Relaxed structures from a DFT study of an α-In2Se3-type monolayer of Ga2Se3; at -4% biaxial strain

They can include metastable forms, forms that only their symmetry keeps from distorting, and reference structures, such as a clean host or a free molecule. Many lattices were held, and may come from another functional.

A free-standing sheet (2 Ga and 3 Se atoms), relaxed in r2SCAN+rVV10:
5
Lattice="3.1394 -1.8125 0 3.1394 1.8125 0 0 0 21" pbc="T T F"
Se 5.023 0 7.445
Ga 0.837 0 8.713
Se 2.93 0 10.5
Ga 5.023 0 12.287
Se 0.837 0 13.555

A free-standing sheet (2 Ga and 3 Se atoms), relaxed in r2SCAN+rVV10:
5
Lattice="3.1394 -1.8125 0 3.1394 1.8125 0 0 0 21" pbc="T T F"
Se 3.154 1.788 7.291
Ga 2.108 -0.025 8.493
Se 2.089 0.006 10.808
Ga 4.173 0.022 12.436
Se 3.127 -1.792 13.721

A free-standing sheet (2 Ga and 3 Se atoms), relaxed in r2SCAN+rVV10:
5
Lattice="3.1394 -1.8125 0 3.1394 1.8125 0 0 0 21" pbc="T T F"
Se 6.251 0 7.241
Ga 2.064 0 8.443
Se 2.099 0 10.758
Ga 4.212 0 12.386
Se 0.024 0 13.671

A free-standing sheet (2 Ga and 3 Se atoms), relaxed in r2SCAN+rVV10:
5
Lattice="3.1394 -1.8125 0 3.1394 1.8125 0 0 0 21" pbc="T T F"
Se 2.512 0 7.287
Ga 4.604 0 8.487
Se 4.604 0 10.801
Ga 2.512 0 12.431
Se 0.419 0 13.714

A free-standing sheet (2 Ga and 3 Se atoms), relaxed in r2SCAN+rVV10:
5
Lattice="3.1394 -1.8125 0 3.1394 1.8125 0 0 0 21" pbc="T T F"
Se 5.154 0.025 7.389
Ga 0.958 -0.028 8.646
Se 2.55 0.219 10.5
Ga 5.108 -0.09 12.354
Se 0.881 -0.126 13.611

A free-standing sheet (2 Ga and 3 Se atoms), relaxed in r2SCAN+rVV10 while held at one point of the path of reversal:
5
Lattice="3.1394 -1.8125 0 3.1394 1.8125 0 0 0 21" pbc="T T F"
Se 5.163 0.024 7.39
Ga 0.971 -0.04 8.655
Se 2.6 0.294 10.495
Ga 5.062 -0.126 12.368
Se 0.855 -0.153 13.617

A free-standing sheet (2 Ga and 3 Se atoms), relaxed in r2SCAN:
5
Lattice="3.1536 -1.8207 0 3.1536 1.8207 0 0 0 21" pbc="T T F"
Se 5.046 0 7.446
Ga 0.841 0 8.707
Se 2.943 0 10.5
Ga 5.046 0 12.293
Se 0.841 0 13.554

A free-standing sheet (2 Ga and 3 Se atoms), relaxed in r2SCAN:
5
Lattice="3.1536 -1.8207 0 3.1536 1.8207 0 0 0 21" pbc="T T F"
Se 0.008 0 7.244
Ga 2.11 0 8.44
Se 2.101 0 10.759
Ga 4.197 0 12.389
Se 6.3 0 13.668

A free-standing sheet (2 Ga and 3 Se atoms), relaxed in r2SCAN:
5
Lattice="3.1536 -1.8207 0 3.1536 1.8207 0 0 0 21" pbc="T T F"
Se 2.523 0 7.29
Ga 4.625 0 8.484
Se 4.625 0 10.802
Ga 2.523 0 12.433
Se 0.42 0 13.71

A free-standing sheet (2 Ga and 3 Se atoms), relaxed in r2SCAN:
5
Lattice="3.1536 -1.8207 0 3.1536 1.8207 0 0 0 21" pbc="T T F"
Se 2.455 -1.183 7.231
Ga 1.374 0.646 8.442
Se 2.411 0.307 10.5
Ga 4.753 -0.785 12.558
Se 3.724 1.015 13.769

A free-standing sheet (2 Ga and 3 Se atoms), relaxed in r2SCAN while held at one point of the path of reversal:
5
Lattice="3.1536 -1.8207 0 3.1536 1.8207 0 0 0 21" pbc="T T F"
Se 2.466 -1.189 7.233
Ga 1.383 0.636 8.445
Se 2.446 0.377 10.504
Ga 4.722 -0.815 12.566
Se 3.701 0.991 13.776

A free-standing sheet (2 Ga and 3 Se atoms), relaxed in PBEsol:
5
Lattice="3.1351 -1.81 0 3.1351 1.81 0 0 0 21" pbc="T T F"
Se 5.016 0 7.426
Ga 0.836 0 8.721
Se 2.926 0 10.5
Ga 5.016 0 12.279
Se 0.836 0 13.574

A free-standing sheet (2 Ga and 3 Se atoms), relaxed in PBEsol:
5
Lattice="3.1351 -1.81 0 3.1351 1.81 0 0 0 21" pbc="T T F"
Se 0.001 0 7.282
Ga 2.091 0 8.498
Se 2.09 -0.001 10.824
Ga 4.18 0 12.434
Se 3.134 -1.809 13.73

A free-standing sheet (2 Ga and 3 Se atoms), relaxed in PBEsol:
5
Lattice="3.1351 -1.81 0 3.1351 1.81 0 0 0 21" pbc="T T F"
Se 5.231 0 7.386
Ga 1.032 0 8.637
Se 2.504 0 10.545
Ga 5.051 0 12.323
Se 0.813 0 13.609

A free-standing sheet (2 Ga and 3 Se atoms), relaxed in PBEsol:
5
Lattice="3.1351 -1.81 0 3.1351 1.81 0 0 0 21" pbc="T T F"
Se 2.508 0 7.279
Ga 4.598 0 8.493
Se 4.598 0 10.817
Ga 2.508 0 12.429
Se 0.418 0 13.722

A free-standing sheet (2 Ga and 3 Se atoms), relaxed in PBEsol:
5
Lattice="3.1351 -1.81 0 3.1351 1.81 0 0 0 21" pbc="T T F"
Se 5.112 -0.014 7.403
Ga 0.924 -0.065 8.675
Se 2.582 0.198 10.5
Ga 5.116 -0.043 12.325
Se 0.896 -0.076 13.597

A free-standing sheet (2 Ga and 3 Se atoms), relaxed in PBEsol while held at one point of the path of reversal:
5
Lattice="3.1351 -1.81 0 3.1351 1.81 0 0 0 21" pbc="T T F"
Se 5.112 -0.016 7.408
Ga 0.923 -0.067 8.68
Se 2.583 0.2 10.505
Ga 5.116 -0.043 12.33
Se 0.897 -0.075 13.602

A free-standing sheet (2 Ga and 3 Se atoms), relaxed in LDA:
5
Lattice="3.1057 -1.7931 0 3.1057 1.7931 0 0 0 21" pbc="T T F"
Se 4.969 0 7.448
Ga 0.828 0 8.737
Se 2.899 0 10.5
Ga 4.969 0 12.263
Se 0.828 0 13.552

A free-standing sheet (2 Ga and 3 Se atoms), relaxed in LDA:
5
Lattice="3.1057 -1.7931 0 3.1057 1.7931 0 0 0 21" pbc="T T F"
Se 0.002 0 7.303
Ga 2.072 0 8.511
Se 2.07 -0.001 10.821
Ga 4.139 0 12.419
Se 6.209 0.001 13.709

A free-standing sheet (2 Ga and 3 Se atoms), relaxed in LDA:
5
Lattice="3.1057 -1.7931 0 3.1057 1.7931 0 0 0 21" pbc="T T F"
Se 5.149 0 7.416
Ga 0.991 0 8.664
Se 2.499 0 10.535
Ga 5.025 0 12.304
Se 0.829 0 13.582

A free-standing sheet (2 Ga and 3 Se atoms), relaxed in LDA:
5
Lattice="3.1057 -1.7931 0 3.1057 1.7931 0 0 0 21" pbc="T T F"
Se 2.485 0 7.299
Ga 4.555 0 8.506
Se 4.555 0 10.813
Ga 2.485 0 12.413
Se 0.414 0 13.701

A free-standing sheet (2 Ga and 3 Se atoms), relaxed in LDA:
5
Lattice="3.1057 -1.7931 0 3.1057 1.7931 0 0 0 21" pbc="T T F"
Se 5.056 -0.023 7.427
Ga 0.908 -0.071 8.693
Se 2.567 0.192 10.5
Ga 5.071 -0.034 12.307
Se 0.892 -0.064 13.573

A free-standing sheet (2 Ga and 3 Se atoms), relaxed in LDA while held at one point of the path of reversal:
5
Lattice="3.1057 -1.7931 0 3.1057 1.7931 0 0 0 21" pbc="T T F"
Se 5.055 -0.024 7.432
Ga 0.908 -0.072 8.698
Se 2.567 0.192 10.505
Ga 5.071 -0.033 12.312
Se 0.892 -0.062 13.578
